Relaxed surfaces of TeNi3 (Cmcm)

Miller indices refer to the conventional cell with roughly a = 3.7 Å, b = 15.5 Å, c = 3.7 Å. A slab's termination, or an adsorbate's site, needn't be the most stable one. Unless it was free, the lattice is the bulk crystal's, which may come from another functional.

A (010) slab with NH3 added as an adsorbate (H3NNi48Te16), relaxed in r2SCAN with the first 32 atoms held:
68
Lattice="0 7.6883 0 -7.6641 -3.8442 0 0 0 26.5638" pbc="T T F"
Te -3.832 0.961 5.807
Te 0 0.961 5.807
Te -3.832 4.805 5.807
Te 0 4.805 5.807
Ni -5.748 -0.961 6.129
Ni -1.916 -0.961 6.129
Ni -5.748 2.883 6.129
Ni -1.916 2.883 6.129
Ni -5.748 -2.883 7.595
Ni -3.832 -0.961 7.564
Ni -5.748 0.961 7.595
Ni -1.916 0.961 7.595
Ni -3.832 2.883 7.564
Ni 0 2.883 7.564
Ni -1.916 4.805 7.595
Ni 0 6.727 7.564
Ni -5.748 -0.961 9.08
Ni -1.916 -0.961 9.08
Ni -3.832 0.961 9.112
Ni 0 0.961 9.112
Ni -5.748 2.883 9.08
Ni -1.916 2.883 9.08
Ni -3.832 4.805 9.112
Ni 0 4.805 9.112
Ni -5.748 -2.883 10.688
Ni -5.748 0.961 10.688
Ni -1.916 0.961 10.688
Ni -1.916 4.805 10.688
Te -3.832 -0.961 10.787
Te -3.832 2.883 10.787
Te 0 2.883 10.787
Te 0 6.727 10.787
Te -5.744 0.962 13.292
Te -1.925 0.962 13.261
Te -5.737 4.806 13.26
Te -1.92 4.806 13.293
Ni -3.832 -0.96 13.39
Ni -7.663 -0.906 13.361
Ni -7.663 2.83 13.36
Ni -3.832 2.884 13.39
Ni -7.663 -2.882 14.901
Ni -5.769 -0.968 14.954
Ni -3.793 0.962 14.993
Ni -5.77 2.893 14.954
Ni -1.893 2.876 14.953
Ni -3.87 4.806 14.994
Ni 0 4.807 15.046
Ni -1.893 6.736 14.954
Ni -3.831 -0.96 16.442
Ni -3.831 2.885 16.442
Ni -5.856 -2.882 16.519
Ni -5.716 0.963 16.49
Ni -1.807 0.962 16.515
Ni 0 2.812 16.503
Ni -1.948 4.807 16.492
Ni 0.001 6.801 16.506
Ni -3.766 0.963 17.896
Ni -3.898 4.806 17.901
Ni 0 4.805 17.871
Te -5.714 -0.93 18.227
Te -5.714 2.855 18.229
Te -1.948 2.912 18.232
Te -1.948 6.703 18.233
Ni -0.007 0.965 18.283
N -7.603 -2.873 20.319
H -6.643 -2.895 20.649
H -0.415 0.165 20.71
H -0.376 1.802 20.705
